Relaxed crystal structures

Sc4Pt7Si2 (Pbam), relaxed in r2SCAN:
{"group": "Pbam", "cell": {"a": 6.504, "b": 16.264, "c": 3.988}, "sites": [["Sc", "4g", 0.0249, 0.291, 0], ["Sc", "4g", 0.2147, 0.5388, 0], ["Pt", "2b", 0, 0, 0.5], ["Pt", "4g", 0.0917, 0.8823, 0], ["Pt", "4h", 0.0953, 0.4209, 0.5], ["Pt", "4h", 0.2141, 0.1685, 0.5], ["Si", "4h", 0.1601, 0.8076, 0.5]]}

W2ReSi6 (Fmmm), relaxed in r2SCAN:
{"group": "Fmmm", "cell": {"a": 4.523, "b": 13.563, "c": 7.795}, "sites": [["Re", "4a", 0, 0, 0], ["W", "8h", 0, 0.3345, 0], ["Si", "8i", 0, 0, 0.3346], ["Si", "16m", 0, 0.3332, 0.3333]]}

W2Mo2Si8H (Cmm2), no spin, relaxed in r2SCAN:
{"group": "Cmm2", "cell": {"a": 6.456, "b": 6.473, "c": 7.853}, "sites": [["W", "4e", 0, 0.2505, 0], ["Mo", "4d", 0.2512, 0, 0.5], ["Si", "4d", 0.2481, 0, 0.1602], ["Si", "4d", 0.2494, 0, 0.8334], ["Si", "4e", 0, 0.2524, 0.6684], ["Si", "4e", 0, 0.2699, 0.3295], ["H", "2a", 0, 0, 0.3883]]}

W3Mo3Re2Si16 (Pmmm), relaxed in r2SCAN:
{"group": "Pmmm", "cell": {"a": 4.523, "b": 9.044, "c": 7.792}, "sites": [["Re", "1a", 0, 0, 0], ["W", "2o", 0.5, 0.2491, 0], ["Mo", "1e", 0, 0.5, 0], ["W", "1d", 0.5, 0, 0.5], ["Mo", "2n", 0, 0.2513, 0.5], ["Re", "1h", 0.5, 0.5, 0.5], ["Si", "2q", 0, 0, 0.3349], ["Si", "4v", 0.5, 0.2498, 0.3339], ["Si", "2r", 0, 0.5, 0.335], ["Si", "2s", 0.5, 0, 0.1655], ["Si", "4u", 0, 0.2507, 0.1662], ["Si", "2t", 0.5, 0.5, 0.1651]]}

Re3Al2Si4 (Fmmm), relaxed in r2SCAN:
{"group": "Fmmm", "cell": {"a": 4.521, "b": 13.494, "c": 7.849}, "sites": [["Re", "4a", 0, 0, 0], ["Re", "8h", 0, 0.3259, 0], ["Al", "8i", 0, 0, 0.336], ["Si", "16m", 0, 0.3355, 0.3341]]}

Ru3RhSi4 (Im-3m), relaxed in r2SCAN:
{"group": "Im-3m", "cell": {"a": 5.85}, "sites": [["Rh", "2a", 0, 0, 0], ["Ru", "6b", 0, 0.5, 0.5], ["Si", "8c", 0.25, 0.25, 0.25]]}

Ru16Si16H (I4/mmm), no spin, relaxed in r2SCAN:
{"group": "I4/mmm", "cell": {"a": 8.258, "c": 11.76}, "sites": [["H", "2a", 0, 0, 0], ["Ru", "4e", 0, 0, 0.1371], ["Ru", "4e", 0, 0, 0.3782], ["Ru", "16m", 0.2485, 0.2485, 0.1249], ["Ru", "8g", 0, 0.5, 0.1257], ["Si", "8i", 0.2601, 0, 0], ["Si", "8j", 0.2515, 0.5, 0], ["Si", "16n", 0, 0.2504, 0.2521]]}

Ru3OsSi4 (Im-3m), relaxed in r2SCAN:
{"group": "Im-3m", "cell": {"a": 5.839}, "sites": [["Os", "2a", 0, 0, 0], ["Ru", "6b", 0, 0.5, 0.5], ["Si", "8c", 0.25, 0.25, 0.25]]}

Ru3IrSi4 (Im-3m), relaxed in r2SCAN:
{"group": "Im-3m", "cell": {"a": 5.863}, "sites": [["Ir", "2a", 0, 0, 0], ["Ru", "6b", 0, 0.5, 0.5], ["Si", "8c", 0.25, 0.25, 0.25]]}

Ru15Os16IrSi32 (Im-3m), relaxed in r2SCAN:
{"group": "Im-3m", "cell": {"a": 11.706}, "sites": [["Ir", "2a", 0, 0, 0], ["Ru", "6b", 0, 0.5, 0.5], ["Ru", "24h", 0, 0.2497, 0.2497], ["Os", "12e", 0.2489, 0, 0], ["Os", "12d", 0.25, 0, 0.5], ["Os", "8c", 0.25, 0.25, 0.25], ["Si", "16f", 0.1265, 0.1265, 0.1265], ["Si", "48k", 0.125, 0.125, 0.3751]]}

RuOsSi2 (P21), relaxed in r2SCAN:
{"group": "P2_1", "cell": {"a": 4.729, "b": 4.728, "c": 4.733, "beta": 90.24}, "sites": [["Ru", "2a", 0.1267, 0, 0.123], ["Os", "2a", 0.373, 0.2534, 0.6231], ["Si", "2a", 0.1603, 0.7895, 0.5866], ["Si", "2a", 0.3342, 0.4633, 0.0861]]}

RuOsSi2 (P21), relaxed in r2SCAN:
{"group": "P2_1", "cell": {"a": 9.469, "b": 4.726, "c": 4.731, "beta": 90}, "sites": [["Ru", "2a", 0.0638, 0, 0.1219], ["Ru", "2a", 0.1852, 0.2543, 0.6228], ["Os", "2a", 0.5631, -0.0001, 0.1251], ["Os", "2a", 0.6879, 0.2527, 0.6241], ["Si", "2a", 0.0793, 0.7922, 0.5868], ["Si", "2a", 0.5847, 0.7869, 0.5868], ["Si", "2a", 0.166, 0.4637, 0.0851], ["Si", "2a", 0.6702, 0.464, 0.0884]]}
